Relaxed structures from a DFT study of AlHCl adsorbed on Co(0001)

They can include metastable forms and reference structures, such as a clean host or a free molecule. Learned potentials proposed many of the starting structures, and made any amorphous part.

A slab (AlClCo64H, net moment 103.3 μB), relaxed in rev-vdW-DF2 with the first 32 atoms held:
67
Lattice="9.913 0 0 -4.9565 8.5849 0 0 0 22.5" pbc="T T F"
Co 0 1.431 6
Co 2.478 1.431 6
Co 4.957 1.431 6
Co 7.435 1.431 6
Co -1.239 3.577 6
Co 1.239 3.577 6
Co 3.717 3.577 6
Co 6.196 3.577 6
Co -2.478 5.723 6
Co 0 5.723 6
Co 2.478 5.723 6
Co 4.957 5.723 6
Co -3.717 7.87 6
Co -1.239 7.87 6
Co 1.239 7.87 6
Co 3.717 7.87 6
Co 1.239 0.715 8.001
Co 3.717 0.715 8.001
Co 6.196 0.715 8.001
Co 8.674 0.715 8.001
Co 0 2.862 8.001
Co 2.478 2.862 8.001
Co 4.957 2.862 8.001
Co 7.435 2.862 8.001
Co -1.239 5.008 8.001
Co 1.239 5.008 8.001
Co 3.717 5.008 8.001
Co 6.196 5.008 8.001
Co -2.478 7.154 8.001
Co 0 7.154 8.001
Co 2.478 7.154 8.001
Co 4.957 7.154 8.001
Co 0.005 1.425 10.04
Co 2.482 1.435 10.023
Co -1.229 3.571 10.042
Co 3.716 3.572 10.023
Co 6.207 3.577 10.026
Co -2.472 5.72 10.04
Co 0.011 5.718 10.042
Co 2.485 5.722 10.04
Co 4.964 5.718 10.041
Co -3.709 7.866 10.041
Co -1.234 7.86 10.026
Co 3.725 7.865 10.04
Co 4.975 1.42 10.055
Co 7.433 1.423 10.05
Co 1.248 3.572 10.051
Co 1.245 7.875 10.05
Co 1.259 0.715 11.981
Co 3.695 0.696 11.963
Co 8.698 0.717 11.973
Co 2.507 2.845 12
Co 0.013 2.86 11.983
Co 4.962 2.891 11.964
Co 7.432 2.877 11.975
Co -1.234 5.005 11.982
Co 1.247 4.997 11.983
Co 3.728 4.991 11.981
Co 6.198 5.002 11.986
Co -0.014 7.149 11.975
Co 2.489 7.133 11.973
Co 4.969 7.147 11.977
Co -2.472 7.155 11.986
Co 6.211 0.707 12.064
Al 4.622 1.623 14.019
Cl 6.585 0.491 14.428
H 4.028 1.966 15.449

A slab (AlClCo64H, net moment 103.4 μB), relaxed in rev-vdW-DF2 with the first 32 atoms held:
67
Lattice="9.913 0 0 -4.9565 8.5849 0 0 0 22.5" pbc="T T F"
Co 0 1.431 6
Co 2.478 1.431 6
Co 4.957 1.431 6
Co 7.435 1.431 6
Co -1.239 3.577 6
Co 1.239 3.577 6
Co 3.717 3.577 6
Co 6.196 3.577 6
Co -2.478 5.723 6
Co 0 5.723 6
Co 2.478 5.723 6
Co 4.957 5.723 6
Co -3.717 7.87 6
Co -1.239 7.87 6
Co 1.239 7.87 6
Co 3.717 7.87 6
Co 1.239 0.715 8.001
Co 3.717 0.715 8.001
Co 6.196 0.715 8.001
Co 8.674 0.715 8.001
Co 0 2.862 8.001
Co 2.478 2.862 8.001
Co 4.957 2.862 8.001
Co 7.435 2.862 8.001
Co -1.239 5.008 8.001
Co 1.239 5.008 8.001
Co 3.717 5.008 8.001
Co 6.196 5.008 8.001
Co -2.478 7.154 8.001
Co 0 7.154 8.001
Co 2.478 7.154 8.001
Co 4.957 7.154 8.001
Co 0.007 1.427 10.026
Co 2.493 1.425 10.026
Co 4.965 1.425 10.041
Co 7.436 1.425 10.027
Co -1.23 3.572 10.04
Co 1.246 3.572 10.04
Co 3.725 3.574 10.043
Co 6.205 3.574 10.045
Co -2.467 5.717 10.039
Co 0.009 5.719 10.039
Co 2.484 5.718 10.039
Co 4.965 5.724 10.049
Co -3.721 7.86 10.047
Co -1.231 7.865 10.041
Co 1.249 7.865 10.042
Co 3.736 7.86 10.049
Co 1.259 0.736 11.966
Co 3.716 0.714 11.984
Co 6.207 0.712 11.985
Co 8.664 0.731 11.969
Co 0.006 2.838 11.997
Co 2.476 2.846 11.983
Co 4.961 2.849 11.98
Co 7.448 2.846 11.983
Co -1.226 4.997 11.977
Co 1.239 4.998 11.978
Co 3.709 4.991 11.976
Co 6.214 4.991 11.982
Co 4.96 7.133 12.047
Co -2.457 7.164 11.975
Co 0.007 7.15 11.979
Co 2.471 7.163 11.98
Al 0.001 0.244 14.014
Cl 5.059 6.548 14.391
H -0.028 0.892 15.461

A slab (AlClCo64H, net moment 103.4 μB), relaxed in rev-vdW-DF2 with the first 32 atoms held:
67
Lattice="9.913 0 0 -4.9565 8.5849 0 0 0 22.5" pbc="T T F"
Co 0 1.431 6
Co 2.478 1.431 6
Co 4.957 1.431 6
Co 7.435 1.431 6
Co -1.239 3.577 6
Co 1.239 3.577 6
Co 3.717 3.577 6
Co 6.196 3.577 6
Co -2.478 5.723 6
Co 0 5.723 6
Co 2.478 5.723 6
Co 4.957 5.723 6
Co -3.717 7.87 6
Co -1.239 7.87 6
Co 1.239 7.87 6
Co 3.717 7.87 6
Co 1.239 0.715 8.001
Co 3.717 0.715 8.001
Co 6.196 0.715 8.001
Co 8.674 0.715 8.001
Co 0 2.862 8.001
Co 2.478 2.862 8.001
Co 4.957 2.862 8.001
Co 7.435 2.862 8.001
Co -1.239 5.008 8.001
Co 1.239 5.008 8.001
Co 3.717 5.008 8.001
Co 6.196 5.008 8.001
Co -2.478 7.154 8.001
Co 0 7.154 8.001
Co 2.478 7.154 8.001
Co 4.957 7.154 8.001
Co 0.009 1.44 10.047
Co 2.485 1.427 10.025
Co 4.963 1.427 10.04
Co 7.439 1.425 10.038
Co 1.235 3.565 10.046
Co 3.728 3.58 10.026
Co 6.204 3.573 10.044
Co -2.47 5.719 10.045
Co 0.007 5.723 10.038
Co 2.485 5.719 10.041
Co 4.962 5.721 10.042
Co -3.715 7.86 10.027
Co -1.232 7.867 10.04
Co 1.246 7.866 10.038
Co 3.725 7.866 10.041
Co -1.226 3.57 10.052
Co 1.253 0.69 11.966
Co 3.703 0.724 11.997
Co 6.19 0.711 11.977
Co 8.682 0.697 11.975
Co 2.51 2.864 11.964
Co 4.946 2.86 11.984
Co 7.42 2.856 11.977
Co -1.242 5.023 11.978
Co 1.26 5.011 11.975
Co 3.719 5.001 11.985
Co 6.192 5.01 11.983
Co -2.482 7.165 11.984
Co 0.001 7.162 11.977
Co 2.481 7.153 11.978
Co 4.964 7.157 11.985
Co -0.01 2.868 12.056
Al 1.506 2.002 14.019
Cl -0.452 3.161 14.406
H 2.073 1.663 15.46
